Relaxed crystal structures

Mg3Al2N4 (C2/c), relaxed in HSE06:
{"group": "C2/c", "cell": {"a": 9.863, "b": 7.217, "c": 5.433, "beta": 90.23}, "sites": [["Mg", "4e", 0, 0.0988, 0.25], ["Mg", "8f", 0.1122, 0.3749, 0.031], ["Al", "8f", 0.1898, 0.1242, 0.6067], ["N", "8f", 0.1197, 0.3367, 0.4349], ["N", "8f", 0.1418, 0.0912, 0.9338]]}
